Relaxed structures from a DFT study of an O vacancy in a stack of monoclinic HfO2(010) between TiN(001) electrodes with 3.7 more O per nm²

They can include metastable forms and reference structures, such as a clean host or a free molecule. Learned potentials proposed many of the starting structures, and made any amorphous part.

A periodic cell (Hf56N60O119Ti60), relaxed in r2SCAN:
295
Lattice="10.59 0 0 3.6134 10.0883 0 -0.6001 1.0899 30.2853" pbc="T T T"
N 4.669 1.207 0.079
N 11.137 2.065 0.103
N 7.024 2.881 0.089
N 2.929 3.743 0.052
N 9.389 4.534 0.106
N 11.792 6.202 0.077
N 7.653 7.088 0.088
N 3.52 7.955 0.068
N 10.012 8.741 0.119
N 5.927 9.656 0.058
N 5.305 5.426 0.159
Ti 8.773 0.353 2.125
N 6.721 0.782 2.106
N 2.605 1.633 2.115
Ti 11.138 2.055 2.139
N 9.084 2.454 2.116
N 4.972 3.3 2.116
N 11.456 4.142 2.123
N 7.341 4.983 2.148
N 3.238 5.833 2.12
N 9.707 6.649 2.12
N 5.599 7.53 2.102
N 12.067 8.339 2.119
N 7.968 9.192 2.142
N 3.85 10.04 2.1
Ti 4.673 1.188 2.162
Ti 7.018 2.894 2.173
Ti 2.92 3.732 2.167
Ti 9.393 4.545 2.174
Ti 5.303 5.413 2.194
Ti 11.762 6.227 2.172
Ti 7.651 7.091 2.185
Ti 3.544 7.946 2.164
Ti 10.009 8.753 2.165
Ti 5.911 9.635 2.156
N 8.77 0.364 4.242
Ti 6.72 0.777 4.236
Ti 3.233 5.831 4.246
Ti 9.701 6.66 4.238
Ti 5.602 7.523 4.227
N 3.543 7.934 4.239
N 4.659 1.203 4.269
Ti 2.597 1.631 4.27
N 11.137 2.048 4.264
Ti 9.086 2.455 4.264
N 7.028 2.88 4.272
Ti 4.971 3.297 4.25
N 2.915 3.728 4.263
Ti 11.455 4.141 4.294
N 9.396 4.561 4.271
Ti 7.338 4.97 4.303
N 5.287 5.409 4.269
N 11.762 6.243 4.254
N 7.652 7.088 4.265
Ti 12.068 8.355 4.277
N 10.015 8.767 4.265
Ti 7.969 9.197 4.305
N 5.908 9.615 4.257
Ti 3.844 10.043 4.254
Ti 8.766 0.404 6.346
Ti 5.283 5.404 6.344
Ti 11.751 6.227 6.337
Ti 7.638 7.078 6.347
Ti 3.59 7.919 6.31
N 6.712 0.772 6.411
Ti 4.647 1.216 6.376
N 2.597 1.627 6.426
Ti 0.552 2.071 6.404
N 9.082 2.472 6.422
Ti 7.019 2.854 6.378
N 4.968 3.303 6.406
Ti 2.928 3.738 6.353
N 11.453 4.154 6.408
Ti 9.384 4.56 6.368
N 7.333 4.966 6.428
N 3.229 5.84 6.404
N 9.698 6.668 6.415
N 5.608 7.507 6.383
N 12.069 8.351 6.364
Ti 9.983 8.774 6.366
N 7.957 9.197 6.422
Ti 5.924 9.609 6.361
N 3.849 10.04 6.4
N 3.562 7.941 8.35
Ti 12.053 8.327 8.313
N 8.773 0.356 8.382
N 2.92 3.758 8.414
N 5.268 5.414 8.45
N 11.742 6.304 8.43
N 7.642 7.068 8.392
N 4.651 1.193 8.453
Ti 2.536 1.599 8.535
N 7.013 2.827 8.494
Ti 11.49 4.276 8.509
N 9.408 4.563 8.469
Ti 7.311 4.913 8.549
Ti 7.984 9.239 8.535
N 5.89 9.628 8.456
Ti 3.812 9.956 8.504
Ti 6.772 0.78 8.582
N 0.55 2.072 8.585
Ti 9.142 2.459 8.562
Ti 4.873 3.306 8.629
Ti 3.272 5.93 8.569
Ti 9.647 6.648 8.601
Ti 5.679 7.493 8.632
N 10.041 8.745 8.576
O 5.776 7.538 10.446
O 4.844 3.22 10.46
O 11.803 4.408 10.511
O 7.297 4.529 10.475
O 3.158 6.448 10.477
O 9.25 6.651 10.528
O 8.03 9.329 10.55
O 3.285 9.603 10.512
O 7.067 0.772 10.58
O 9.27 2.28 10.608
O 2.263 1.572 10.655
Hf 0.611 2.643 11.232
Hf 6.493 2.698 11.322
Hf 4.241 8.041 11.524
Hf 9.501 8.371 11.568
Hf 8.871 0.469 11.755
Hf 3.464 0.507 11.897
Hf 2.538 5.263 11.987
Hf 8.022 5.574 11.998
O 5.179 1.465 12.47
O 10.453 1.452 12.694
O 5.619 9.193 12.735
O 10.993 9.207 12.712
O 4.059 6.548 12.848
O 6.537 4.071 12.928
O 9.406 6.816 12.947
O 1.151 3.902 12.966
O 9.105 4.244 13.02
O 2.96 9.106 13.026
O 7.735 1.677 13.08
O 3.754 4.084 13.091
O 12.085 6.522 13.137
O 8.304 9.164 13.074
O 6.774 6.605 13.16
O 2.558 1.448 13.44
Hf 5.218 5.366 13.998
Hf 10.537 5.425 14.029
Hf 9.745 10.529 14.014
Hf 4.454 10.434 14.074
Hf 2.569 3.166 14.527
Hf 7.889 3.241 14.469
Hf 7.031 8.168 14.473
Hf 12.345 8.174 14.454
O 6.164 2.127 15.117
O 0.869 2.06 15.225
O 5.362 7.104 15.19
O 10.698 7.119 15.23
O 11.151 9.617 15.446
O 9.306 4.545 15.538
O 3.191 9.558 15.535
O 5.85 9.555 15.54
O 8.504 9.614 15.519
O 4.021 4.54 15.565
O 1.341 4.57 15.566
O 6.664 4.567 15.566
O 8.797 2.081 15.878
O 2.711 7.098 15.857
O 7.999 7.123 15.872
O 3.523 2.095 15.97
Hf 5.232 3.159 16.637
Hf 10.513 3.154 16.627
Hf 4.402 8.169 16.621
Hf 9.694 8.205 16.601
Hf 12.395 10.466 17.04
Hf 2.631 5.413 17.062
Hf 7.926 5.426 17.071
Hf 7.108 10.458 17.056
O 5.214 1.425 17.729
O 10.467 1.434 17.746
O 9.624 6.493 17.749
O 4.326 6.479 17.764
O 10.967 9.093 18.032
O 1.2 4.031 18.089
O 6.5 4.04 18.093
O 5.663 9.076 18.075
O 3.852 4.023 18.172
O 9.136 4.036 18.165
O 3.012 9.066 18.159
O 8.314 9.065 18.154
O 2.553 1.424 18.524
O 7.851 1.439 18.509
O 6.98 6.495 18.498
O 12.279 6.487 18.499
Hf 5.276 5.415 19.221
Hf 10.567 5.424 19.211
Hf 4.439 10.457 19.204
Hf 9.747 10.461 19.205
Hf 2.568 3.154 19.643
Hf 7.87 3.157 19.649
Hf 7.034 8.208 19.637
Hf 12.333 8.198 19.643
O 0.848 2.092 20.324
O 6.142 2.103 20.31
O 5.32 7.133 20.337
O 10.606 7.146 20.32
O 3.996 4.551 20.677
O 9.298 4.55 20.681
O 3.17 9.585 20.674
O 5.805 9.582 20.738
O 8.455 9.596 20.658
O 11.108 9.591 20.733
O 1.346 4.541 20.755
O 6.648 4.546 20.755
O 3.485 2.104 21.102
O 8.815 2.096 21.087
O 2.672 7.124 21.081
O 7.97 7.136 21.077
Hf 5.206 3.166 21.794
Hf 10.511 3.156 21.799
Hf 4.369 8.189 21.791
Hf 9.666 8.205 21.794
Hf 2.61 5.408 22.243
Hf 7.912 5.447 22.241
Hf 7.059 10.463 22.218
Hf 12.376 10.476 22.23
O 5.151 1.451 22.89
O -0.117 1.458 22.965
O 4.303 6.484 22.964
O 9.606 6.511 22.961
O 1.19 4.009 23.293
O 3.825 4.003 23.307
O 6.476 4.053 23.288
O 9.143 4.064 23.332
O 2.985 9.079 23.303
O 5.623 9.055 23.263
O 8.273 9.078 23.262
O 10.949 9.074 23.263
O 7.817 1.495 23.608
O 1.618 6.506 23.608
O 2.501 1.399 23.704
O 6.943 6.506 23.654
Hf 9.741 10.481 24.325
Hf 5.27 5.413 24.385
Hf 10.583 5.415 24.391
Hf 4.406 10.39 24.394
Hf 2.601 3.092 24.83
Hf 7.885 3.198 24.808
Hf 7.069 8.239 24.833
Hf 12.333 8.198 24.824
O 6.19 2.089 25.46
O 5.45 7.019 25.635
O 10.72 7.141 25.632
O 8.541 9.547 25.723
O 0.993 1.836 25.823
O 3.976 4.466 25.779
O 3.207 9.342 25.818
O 1.335 4.358 25.893
O 9.356 4.567 25.866
O 5.774 9.534 25.877
O 11.153 9.75 25.873
O 2.73 6.808 26.006
O 8.177 7.096 26.042
O 8.923 2.099 26.119
O 6.689 4.474 26.071
O 3.574 2.036 26.34
Hf 9.749 8.399 26.838
Hf 5.207 3.109 26.936
Hf 4.221 7.976 26.859
Hf 10.495 3.175 27.195
Hf 2.529 5.237 27.407
Hf 8.132 5.587 27.362
Hf 5.838 10.888 27.448
Hf 8.085 1.018 27.597
O 10.053 1.253 28.241
O 6.355 1.969 28.209
O 11.16 5.067 28.216
O 1.742 2.683 28.255
O 8.714 3.739 28.278
O 4.17 4.298 28.311
O 5.017 9.056 28.343
O 11.137 9.282 28.307
O 6.528 6.032 28.375
O 3.069 6.948 28.375
O 9.107 7.255 28.364
O 7.483 10.326 28.353
Ti 10.94 5.253 30.126
N 8.16 1.412 30.225
Ti 1.987 2.691 30.244
Ti 8.504 3.632 30.244
Ti 6.637 6.096 30.178
Ti 5.039 8.676 30.247
Ti 11.429 9.336 30.242
Ti 7.453 10.268 30.154
Ti 3.185 11.107 30.218
Ti 6.148 1.899 30.274
Ti 4.359 4.356 30.255
Ti 2.69 6.972 30.273
Ti 9.07 7.663 30.273

A periodic cell (Hf56N60O119Ti60), relaxed in r2SCAN:
295
Lattice="10.59 0 0 3.6134 10.0883 0 -0.6001 1.0899 30.2853" pbc="T T T"
N 2.937 3.775 0.043
N 5.925 9.679 0.039
N 4.689 1.224 0.07
N 11.148 2.077 0.084
N 7.029 2.896 0.079
N 9.396 4.559 0.116
N 11.803 6.217 0.079
N 7.671 7.102 0.088
N 3.538 7.97 0.065
N 10.017 8.762 0.112
N 5.309 5.446 0.155
Ti 8.778 0.365 2.115
N 6.735 0.8 2.1
N 2.619 1.657 2.1
Ti 11.152 2.077 2.135
N 9.092 2.48 2.106
N 4.982 3.324 2.107
N 11.466 4.166 2.113
N 7.349 5.006 2.144
N 3.246 5.86 2.126
N 9.72 6.671 2.116
N 5.612 7.549 2.104
N 12.078 8.357 2.107
N 7.977 9.212 2.129
Ti 5.927 9.66 2.143
N 3.859 10.058 2.098
Ti 4.684 1.211 2.153
Ti 7.032 2.916 2.168
Ti 2.928 3.754 2.157
Ti 9.402 4.576 2.17
Ti 5.308 5.436 2.188
Ti 11.775 6.252 2.171
Ti 7.665 7.107 2.181
Ti 3.55 7.965 2.156
Ti 10.019 8.777 2.164
N 8.784 0.386 4.239
Ti 2.614 1.65 4.231
N 11.15 2.073 4.237
Ti 9.098 2.479 4.233
Ti 4.979 3.327 4.238
N 2.928 3.756 4.246
Ti 5.61 7.547 4.214
Ti 12.081 8.382 4.211
N 5.922 9.636 4.234
Ti 6.735 0.798 4.268
N 4.673 1.229 4.251
N 7.038 2.904 4.259
Ti 11.468 4.165 4.277
N 9.407 4.583 4.264
Ti 7.349 5 4.3
N 5.296 5.435 4.268
Ti 3.243 5.868 4.293
N 11.774 6.274 4.265
Ti 9.714 6.683 4.268
N 7.663 7.109 4.261
N 3.551 7.962 4.255
N 10.033 8.79 4.265
Ti 7.978 9.218 4.284
Ti 3.861 10.066 4.274
Ti 4.682 1.245 6.349
Ti 0.565 2.121 6.335
Ti 2.937 3.786 6.337
Ti 7.65 7.103 6.346
Ti 5.958 9.605 6.324
N 3.866 10.063 6.347
Ti 8.752 0.385 6.353
N 6.723 0.805 6.405
N 2.617 1.65 6.388
N 9.1 2.483 6.415
Ti 7.036 2.898 6.355
N 4.977 3.337 6.393
N 11.467 4.197 6.413
Ti 9.41 4.577 6.363
N 7.35 4.995 6.429
Ti 5.297 5.443 6.353
N 3.236 5.873 6.408
Ti 11.767 6.295 6.364
N 9.711 6.683 6.418
N 5.607 7.539 6.387
Ti 3.545 7.948 6.351
N 12.084 8.383 6.402
Ti 10.032 8.781 6.372
N 7.99 9.216 6.407
Ti 3.868 10.05 8.289
N 8.804 0.372 8.43
N 4.654 1.242 8.441
N 0.593 2.085 8.415
N 7.034 2.88 8.43
N 2.92 3.765 8.39
N 7.64 7.102 8.39
N 5.929 9.643 8.406
Ti 6.765 0.872 8.524
Ti 2.585 1.607 8.497
Ti 11.521 4.211 8.548
N 9.426 4.548 8.484
N 5.286 5.451 8.455
Ti 3.258 5.987 8.506
N 11.747 6.326 8.469
Ti 9.672 6.625 8.543
N 3.552 8.032 8.482
N 10.03 8.781 8.494
Ti 7.993 9.267 8.516
Ti 9.192 2.48 8.567
Ti 4.853 3.351 8.601
Ti 7.31 4.904 8.56
Ti 5.712 7.536 8.639
Ti 12.011 8.419 8.714
O 4.694 3.314 10.448
O 9.583 2 10.549
O 7.284 4.474 10.522
O 3.199 6.348 10.504
O 9.265 6.639 10.472
O 5.785 7.664 10.475
O 8.205 9.341 10.524
O 6.977 1.039 10.589
O 2.222 1.349 10.556
O 1.268 4.219 10.556
O 11.779 8.687 10.637
Hf 6.249 2.774 11.442
Hf 9.795 8.348 11.418
Hf 0.783 2.479 11.483
Hf 4.175 7.855 11.531
Hf 8.653 0.499 11.751
Hf 7.076 10.409 11.874
Hf 2.54 5.185 11.991
Hf 8.084 5.613 11.963
O 5.001 1.475 12.572
O 10.233 1.429 12.833
O 4.158 6.482 12.84
O 9.564 6.801 12.844
O 2.962 9.065 12.787
O 5.616 9.146 12.798
O 7.615 1.704 13.041
O 1.124 3.93 13.039
O 6.505 4.074 13.012
O 9.084 4.264 13.03
O 10.932 9.265 12.973
O 2.279 1.59 13.118
O 3.757 4.062 13.122
O 8.304 9.116 13.062
O 12.175 6.495 13.171
O 6.851 6.572 13.196
Hf 10.544 5.436 14.032
Hf 4.413 10.405 14.033
Hf 5.259 5.333 14.077
Hf 9.657 10.504 14.057
Hf 12.306 8.195 14.418
Hf 2.56 3.132 14.534
Hf 7.905 3.227 14.476
Hf 7.045 8.16 14.471
O 6.214 2.109 15.176
O 5.379 7.085 15.205
O 10.719 7.119 15.234
O 0.925 1.997 15.258
O 3.146 9.518 15.433
O 9.333 4.527 15.543
O 5.829 9.556 15.525
O 8.477 9.578 15.542
O 11.112 9.601 15.544
O 1.372 4.527 15.581
O 4.034 4.501 15.591
O 6.689 4.55 15.594
O 2.707 7.086 15.842
O 3.58 2.008 15.861
O 8.839 2.052 15.85
O 8.026 7.098 15.868
Hf 10.531 3.127 16.623
Hf 4.38 8.157 16.6
Hf 9.702 8.195 16.622
Hf 5.243 3.127 16.653
Hf 2.632 5.412 17.061
Hf 7.944 5.417 17.081
Hf 7.086 10.429 17.058
Hf 12.368 10.458 17.05
O 5.172 1.414 17.76
O 10.453 1.419 17.752
O 4.332 6.474 17.755
O 9.637 6.479 17.761
O 1.198 4.022 18.095
O 6.499 4.025 18.104
O 2.997 9.056 18.125
O 5.649 9.061 18.068
O 10.952 9.074 18.086
O 3.847 4.01 18.17
O 9.142 4.016 18.166
O 8.301 9.049 18.156
O 2.528 1.43 18.49
O 7.823 1.44 18.487
O 6.984 6.479 18.5
O 12.284 6.477 18.504
Hf 5.274 5.403 19.217
Hf 10.573 5.406 19.219
Hf 4.434 10.445 19.197
Hf 9.733 10.45 19.219
Hf 2.567 3.144 19.641
Hf 7.029 8.192 19.641
Hf 12.326 8.189 19.643
Hf 7.869 3.151 19.653
O 0.854 2.076 20.327
O 6.153 2.09 20.325
O 5.319 7.12 20.336
O 10.614 7.129 20.333
O 3.997 4.541 20.675
O 9.298 4.539 20.683
O 3.165 9.57 20.658
O 5.804 9.573 20.733
O 8.451 9.582 20.662
O 11.105 9.583 20.744
O 1.349 4.526 20.756
O 6.649 4.537 20.756
O 3.494 2.086 21.087
O 8.823 2.079 21.075
O 2.675 7.114 21.082
O 7.972 7.124 21.077
Hf 10.512 3.143 21.799
Hf 5.205 3.159 21.795
Hf 4.368 8.181 21.789
Hf 9.669 8.194 21.799
Hf 2.611 5.401 22.243
Hf 7.911 5.439 22.245
Hf 7.058 10.454 22.217
Hf 12.374 10.467 22.231
O 5.146 1.445 22.892
O -0.119 1.449 22.965
O 4.305 6.478 22.963
O 9.605 6.503 22.965
O 1.188 4.003 23.291
O 3.824 3.996 23.302
O 6.476 4.049 23.289
O 9.143 4.053 23.328
O 5.625 9.049 23.261
O 2.988 9.072 23.298
O 8.274 9.073 23.263
O 10.95 9.066 23.267
O 7.816 1.491 23.603
O 1.62 6.5 23.605
O 2.499 1.397 23.695
O 6.945 6.502 23.654
Hf 9.742 10.477 24.325
Hf 5.271 5.41 24.384
Hf 10.586 5.409 24.39
Hf 4.41 10.386 24.395
Hf 2.6 3.086 24.83
Hf 7.887 3.191 24.808
Hf 7.074 8.238 24.836
Hf 12.341 8.19 24.823
O 6.189 2.087 25.455
O 5.461 7.014 25.635
O 10.732 7.135 25.634
O 8.55 9.545 25.726
O 0.992 1.838 25.817
O 3.979 4.457 25.773
O 3.212 9.339 25.816
O 1.338 4.361 25.889
O 9.357 4.566 25.859
O 5.778 9.534 25.878
O 11.162 9.748 25.868
O 2.745 6.802 26
O 8.19 7.095 26.035
O 8.921 2.1 26.124
O 6.69 4.471 26.072
O 3.572 2.029 26.332
Hf 9.765 8.398 26.838
Hf 5.198 3.099 26.932
Hf 4.233 7.977 26.857
Hf 10.498 3.189 27.195
Hf 8.114 5.58 27.346
Hf 2.532 5.233 27.406
Hf 5.824 10.893 27.461
Hf 8.094 1.003 27.6
O 10.07 1.256 28.232
O 6.367 1.971 28.203
O 1.752 2.708 28.239
O 11.165 5.085 28.211
O 8.726 3.765 28.277
O 4.181 4.308 28.304
O 5.023 9.057 28.34
O 11.137 9.282 28.306
O 6.528 6.052 28.374
O 3.07 6.957 28.366
O 9.109 7.258 28.363
O 7.479 10.346 28.352
Ti 10.945 5.28 30.12
N 8.172 1.44 30.221
Ti 6.153 1.93 30.246
Ti 1.984 2.713 30.249
Ti 6.648 6.118 30.177
Ti 2.701 6.986 30.248
Ti 9.073 7.685 30.24
Ti 7.468 10.286 30.155
Ti 3.205 11.131 30.197
Ti 8.52 3.634 30.252
Ti 4.372 4.375 30.252
Ti 5.035 8.701 30.26
Ti 11.442 9.364 30.279

A periodic cell (Hf56N60O120Ti60), relaxed in r2SCAN:
296
Lattice="10.59 0 0 3.6134 10.0883 0 -0.6001 1.0899 30.2853" pbc="T T T"
N 4.679 1.215 0.087
N 11.146 2.068 0.106
N 7.027 2.885 0.092
N 2.935 3.757 0.066
N 9.396 4.546 0.125
N 11.798 6.208 0.09
N 7.663 7.092 0.096
N 3.532 7.962 0.078
N 10.016 8.748 0.126
N 5.922 9.665 0.07
N 5.307 5.438 0.163
Ti 8.777 0.357 2.143
N 6.728 0.788 2.106
N 2.612 1.642 2.11
N 9.09 2.464 2.112
N 4.977 3.311 2.115
N 11.463 4.151 2.123
N 7.346 4.992 2.149
N 3.242 5.845 2.126
N 9.714 6.657 2.121
N 5.606 7.538 2.109
N 12.074 8.344 2.114
N 7.972 9.199 2.137
N 3.853 10.047 2.1
Ti 4.678 1.197 2.171
Ti 11.144 2.064 2.156
Ti 7.031 2.9 2.181
Ti 2.921 3.743 2.174
Ti 9.402 4.558 2.185
Ti 5.303 5.427 2.199
Ti 11.773 6.235 2.187
Ti 7.658 7.099 2.192
Ti 3.547 7.953 2.176
Ti 10.015 8.764 2.18
Ti 5.918 9.64 2.166
Ti 9.095 2.46 4.247
Ti 4.976 3.309 4.246
Ti 5.604 7.533 4.237
Ti 12.074 8.366 4.238
N 8.779 0.37 4.263
Ti 6.729 0.784 4.264
N 4.668 1.213 4.263
Ti 2.607 1.639 4.263
N 11.145 2.055 4.266
N 7.036 2.888 4.271
N 2.924 3.74 4.26
Ti 11.463 4.148 4.292
N 9.403 4.566 4.274
Ti 7.345 4.981 4.301
N 5.292 5.419 4.273
Ti 3.239 5.847 4.278
N 11.769 6.257 4.271
Ti 9.709 6.668 4.267
N 7.656 7.094 4.264
N 3.545 7.947 4.265
N 10.025 8.774 4.272
Ti 7.973 9.205 4.291
N 5.913 9.624 4.258
Ti 3.853 10.051 4.271
Ti 2.929 3.751 6.347
Ti 5.29 5.416 6.346
Ti 7.646 7.082 6.341
Ti 8.781 0.367 6.379
N 6.724 0.785 6.418
Ti 4.661 1.23 6.355
N 2.607 1.635 6.415
Ti 0.554 2.067 6.377
N 9.096 2.465 6.427
Ti 7.037 2.875 6.362
N 4.976 3.315 6.395
N 11.463 4.168 6.426
Ti 9.405 4.552 6.361
N 7.344 4.974 6.43
N 3.232 5.858 6.42
Ti 11.762 6.276 6.355
N 9.706 6.666 6.418
N 5.602 7.521 6.39
Ti 3.542 7.957 6.354
N 12.074 8.364 6.414
Ti 10.029 8.769 6.366
N 7.972 9.203 6.417
Ti 5.916 9.61 6.35
N 3.856 10.047 6.415
N 8.78 0.364 8.435
N 4.657 1.214 8.435
N 7.033 2.853 8.446
N 2.927 3.761 8.401
N 5.284 5.422 8.445
N 7.64 7.077 8.379
N 3.55 7.972 8.416
N 5.92 9.623 8.436
Ti 2.579 1.595 8.548
N 0.575 2.072 8.489
N 9.421 4.542 8.469
N 11.738 6.3 8.459
N 10.011 8.762 8.473
Ti 7.99 9.249 8.542
Ti 6.755 0.845 8.568
Ti 4.87 3.33 8.638
Ti 11.517 4.233 8.579
Ti 7.308 4.899 8.571
Ti 3.269 5.939 8.56
Ti 9.647 6.612 8.564
Ti 5.71 7.5 8.641
Ti 3.834 9.971 8.571
Ti 9.184 2.485 8.673
Ti 11.979 8.345 8.709
O 4.803 3.266 10.444
O 2.379 1.506 10.544
O 1.247 4.256 10.527
O 7.303 4.506 10.489
O 3.218 6.375 10.461
O 9.263 6.645 10.458
O 5.812 7.578 10.455
O 8.177 9.331 10.512
O 6.999 0.921 10.566
O 9.419 2.258 10.583
O 11.73 8.558 10.608
O 3.616 9.85 10.552
Hf 0.766 2.48 11.424
Hf 6.399 2.734 11.428
Hf 9.786 8.362 11.438
Hf 4.206 8.034 11.467
Hf 12.419 10.467 11.632
Hf 7.106 10.477 11.88
Hf 2.547 5.26 11.995
Hf 8.066 5.633 11.965
O 5.06 1.505 12.538
O 10.265 1.434 12.786
O 4.115 6.538 12.801
O 9.541 6.822 12.838
O 5.635 9.167 12.772
O 10.974 9.274 12.931
O 7.662 1.712 12.998
O 1.123 3.932 12.989
O 6.511 4.103 12.967
O 9.078 4.294 13.027
O 2.964 9.046 12.962
O 2.302 1.586 13.13
O 3.744 4.089 13.093
O 8.329 9.157 13.053
O 12.145 6.512 13.183
O 6.84 6.607 13.183
Hf 5.227 5.391 14.009
Hf 10.539 5.446 14.024
Hf 4.399 10.409 14.029
Hf 9.712 10.522 14.02
Hf 7.901 3.228 14.447
Hf 12.316 8.213 14.444
Hf 2.553 3.152 14.505
Hf 7.048 8.193 14.457
O 6.213 2.123 15.145
O 0.91 2.021 15.236
O 5.37 7.117 15.185
O 10.694 7.124 15.233
O 9.327 4.539 15.538
O 3.162 9.556 15.502
O 5.839 9.58 15.513
O 8.489 9.603 15.525
O 11.119 9.617 15.535
O 1.365 4.544 15.561
O 4.029 4.534 15.562
O 6.681 4.564 15.569
O 3.573 2.044 15.855
O 8.829 2.069 15.852
O 2.706 7.105 15.857
O 8.009 7.123 15.866
Hf 10.526 3.14 16.608
Hf 5.246 3.159 16.613
Hf 4.392 8.173 16.598
Hf 9.696 8.211 16.607
Hf 2.635 5.421 17.046
Hf 7.099 10.456 17.036
Hf 12.38 10.47 17.044
Hf 7.937 5.426 17.055
O 5.187 1.437 17.735
O 10.457 1.439 17.753
O 4.333 6.485 17.752
O 9.629 6.496 17.754
O 1.199 4.034 18.084
O 6.5 4.038 18.09
O 3.005 9.071 18.146
O 5.658 9.078 18.061
O 8.303 9.073 18.15
O 10.956 9.088 18.076
O 3.85 4.023 18.158
O 9.14 4.032 18.161
O 2.536 1.442 18.486
O 7.831 1.45 18.495
O 6.985 6.491 18.493
O 12.285 6.486 18.5
Hf 5.276 5.415 19.201
Hf 10.57 5.422 19.199
Hf 4.437 10.458 19.187
Hf 9.733 10.47 19.198
Hf 2.568 3.157 19.626
Hf 7.87 3.165 19.639
Hf 7.032 8.205 19.624
Hf 12.326 8.202 19.633
O 0.857 2.087 20.323
O 6.149 2.103 20.318
O 5.32 7.133 20.328
O 10.612 7.14 20.327
O 3.999 4.553 20.669
O 9.301 4.552 20.68
O 3.168 9.587 20.665
O 5.807 9.584 20.728
O 8.454 9.596 20.657
O 11.104 9.594 20.742
O 1.35 4.537 20.752
O 6.65 4.548 20.754
O 3.493 2.101 21.085
O 8.822 2.095 21.076
O 2.674 7.128 21.08
O 7.972 7.139 21.074
Hf 5.207 3.169 21.783
Hf 10.515 3.154 21.786
Hf 4.371 8.193 21.774
Hf 9.671 8.206 21.784
Hf 2.611 5.411 22.228
Hf 7.915 5.448 22.231
Hf 7.061 10.464 22.205
Hf 12.377 10.477 22.218
O 5.145 1.461 22.898
O -0.119 1.462 22.964
O 4.307 6.49 22.957
O 9.607 6.515 22.963
O 1.19 4.009 23.291
O 3.824 4.01 23.301
O 6.476 4.053 23.291
O 9.145 4.065 23.327
O 2.987 9.082 23.296
O 5.626 9.057 23.256
O 8.275 9.084 23.259
O 10.95 9.073 23.268
O 7.814 1.497 23.602
O 1.623 6.504 23.606
O 2.5 1.403 23.695
O 6.946 6.506 23.651
Hf 9.741 10.482 24.316
Hf 5.269 5.422 24.37
Hf 10.585 5.417 24.38
Hf 4.408 10.394 24.382
Hf 2.602 3.096 24.815
Hf 7.891 3.197 24.797
Hf 7.075 8.241 24.822
Hf 12.341 8.198 24.812
O 6.214 2.074 25.483
O 5.46 7.018 25.636
O 10.734 7.138 25.634
O 8.55 9.546 25.723
O 1 1.835 25.822
O 3.985 4.465 25.774
O 3.213 9.345 25.811
O 1.342 4.357 25.893
O 9.363 4.569 25.863
O 5.78 9.529 25.871
O 11.161 9.747 25.872
O 2.749 6.811 25.999
O 8.186 7.099 26.039
O 8.936 2.105 26.113
O 6.695 4.472 26.073
O 3.585 2.036 26.327
Hf 9.758 8.393 26.835
Hf 5.209 3.113 26.93
Hf 4.235 7.988 26.852
Hf 10.5 3.177 27.187
Hf 8.113 5.578 27.34
Hf 2.542 5.247 27.389
Hf 5.864 10.89 27.434
Hf 8.071 1.007 27.565
O 10.023 1.254 28.246
O 6.363 1.978 28.217
O 11.185 5.07 28.219
O 1.738 2.665 28.258
O 8.731 3.766 28.285
O 4.168 4.298 28.311
O 5.026 9.068 28.344
O 11.131 9.287 28.314
O 6.529 6.034 28.383
O 3.074 6.959 28.373
O 9.112 7.249 28.366
O 7.495 10.339 28.365
Ti 10.948 5.265 30.117
Ti 1.979 2.692 30.243
Ti 6.642 6.105 30.186
Ti 9.073 7.669 30.248
Ti 5.037 8.689 30.249
Ti 7.466 10.276 30.17
Ti 3.19 11.115 30.201
N 8.163 1.429 30.257
Ti 6.154 1.919 30.258
Ti 8.516 3.634 30.25
Ti 4.362 4.36 30.26
Ti 2.701 6.982 30.259
Ti 11.43 9.352 30.267
